Relaxed structures: C2/c GdNbO4(010) on R-3c Ga2O3(01-12)

1 cell of GdNbO4(010) on 1 of Ga2O3(01-12), with [001] along [2-1-10]; the film is strained by +2.9% and −4.8% in the plane and +1.4% along its normal. The learned potential PET-MAD placed the film on the substrate, for up to three pairs of terminations. DFT then relaxed up to 6 Å on each side of the interface, with the rest of the substrate held and the rest of the film rigid, and the same atoms of each slab alone.

The interface (20 Ga, 8 Gd, 8 Nb and 62 O atoms), relaxed in r2SCAN+rVV10:
98
Lattice="4.9855 0 0 0 5.3197 0 0 0 53.76" pbc="T T F"
O 1.763 0.865 7.217
O 0.734 3.525 7.217
Ga 2.32 2.64 7.642
Ga 0.178 5.299 7.642
O 4.029 1.434 8.206
O 3.454 4.095 8.206
Ga 2.539 0.275 9.018
Ga 4.943 2.933 9.017
O 1.713 2.186 9.449
O 0.785 4.846 9.448
O 3.261 0.429 10.803
O 4.22 3.087 10.802
Ga 2.491 2.326 11.174
Ga 0.003 4.985 11.172
O 0.98 1.133 11.931
O 1.513 3.793 11.931
Ga 0 2.605 12.695
Ga 2.493 5.265 12.695
O 3.249 1.842 13.032
O 4.229 4.502 13.032
O 1.736 0.101 14.46
O 0.756 2.76 14.46
Ga 2.493 1.997 14.797
Ga 0 4.657 14.797
O 4.005 0.809 15.562
O 3.473 3.469 15.562
Ga 0 2.281 16.326
Ga 2.493 4.941 16.326
O 1.736 1.518 16.663
O 0.756 4.178 16.663
O 4.229 2.437 18.091
O 3.249 5.097 18.091
Ga 2.493 1.674 18.428
Ga 0 4.333 18.428
O 0.98 0.483 19.183
O 1.515 3.147 19.18
Ga 4.98 1.95 19.932
Ga 2.495 4.614 19.955
O 3.247 1.194 20.301
O 4.225 3.848 20.289
O 0.768 2.111 21.673
O 1.723 4.755 21.703
Ga 2.507 1.39 22.07
Ga 0.004 3.974 22.062
O 4.027 0.128 22.801
O 3.518 2.821 22.853
Ga 0.044 1.601 23.487
Ga 2.455 4.389 23.53
O 1.796 0.906 23.89
O 0.831 3.434 23.983
O 4.628 1.216 25.37
O 3.049 4.14 25.353
Gd 1.52 2.502 25.984
Nb 3.99 5.221 26.539
O 0.211 3.893 27.211
O 2.793 1.153 27.352
O 0.362 1.076 27.935
O 2.673 3.971 27.959
Nb 1.535 5.199 28.849
Gd 4.016 2.525 29.039
O 0.306 4.287 29.924
O 2.727 0.773 29.97
O 0.284 1.63 30.815
O 2.767 3.417 30.815
Gd 4.017 5.186 31.736
Nb 1.525 2.526 31.873
O 2.484 1.19 32.791
O 0.564 3.86 32.791
O 4.977 1.189 33.544
O 3.056 3.86 33.541
Nb 4.016 2.524 34.46
Gd 1.524 5.185 34.597
O 2.777 1.629 35.518
O 0.274 3.418 35.516
O 0.275 0.757 36.398
O 2.777 4.29 36.397
Gd 1.524 2.526 37.319
Nb 4.017 5.186 37.455
O 3.057 1.2 38.373
O 4.977 3.85 38.374
O 0.564 1.2 39.124
O 2.485 3.849 39.127
Nb 1.523 5.184 40.043
Gd 4.016 2.525 40.18
O 2.766 0.758 41.099
O 0.284 4.289 41.101
O 0.264 1.631 41.96
O 2.786 3.418 41.961
Gd 4.016 5.188 42.873
Nb 1.522 2.528 42.999
O 2.526 1.21 43.895
O 0.515 3.842 43.896
O 0.076 1.201 44.694
O 2.966 3.848 44.689
Nb 4.012 2.525 45.591
Gd 1.52 5.184 45.63
O 2.896 1.461 46.588
O 0.138 3.593 46.589

The strained slab of C2/c GdNbO4(010) alone (8 Gd, 8 Nb and 32 O atoms), relaxed in r2SCAN+rVV10:
48
Lattice="4.9855 0 0 0 5.3197 0 0 0 34.56" pbc="T T F"
O 0.097 0.922 6.598
O 2.885 4.169 6.598
Gd 1.491 2.545 7.508
Nb 3.984 5.205 7.631
O 2.929 1.219 8.515
O 0.053 3.87 8.514
O 0.477 1.176 9.288
O 2.506 3.913 9.289
Nb 1.492 5.205 10.203
Gd 3.985 2.545 10.333
O 2.734 0.784 11.255
O 0.251 4.305 11.256
O 0.251 1.651 12.137
O 2.734 3.438 12.137
Gd 3.984 5.206 13.059
Nb 1.492 2.547 13.195
O 2.451 1.211 14.113
O 0.531 3.881 14.113
O 4.944 1.209 14.866
O 3.023 3.88 14.864
Nb 3.983 2.545 15.783
Gd 1.491 5.205 15.92
O 2.744 1.649 16.841
O 0.241 3.438 16.839
O 0.242 0.778 17.72
O 2.744 4.311 17.72
Gd 1.491 2.546 18.641
Nb 3.985 5.207 18.778
O 3.024 1.221 19.696
O 4.944 3.871 19.696
O 0.531 1.22 20.446
O 2.452 3.869 20.449
Nb 1.49 5.205 21.365
Gd 3.983 2.545 21.502
O 2.733 0.778 22.421
O 0.251 4.309 22.423
O 0.231 1.651 23.282
O 2.753 3.438 23.283
Gd 3.983 5.208 24.195
Nb 1.49 2.549 24.322
O 2.493 1.23 25.217
O 0.482 3.863 25.219
O 0.043 1.221 26.017
O 2.933 3.869 26.011
Nb 3.979 2.546 26.914
Gd 1.488 5.205 26.952
O 2.864 1.481 27.911
O 0.105 3.614 27.911
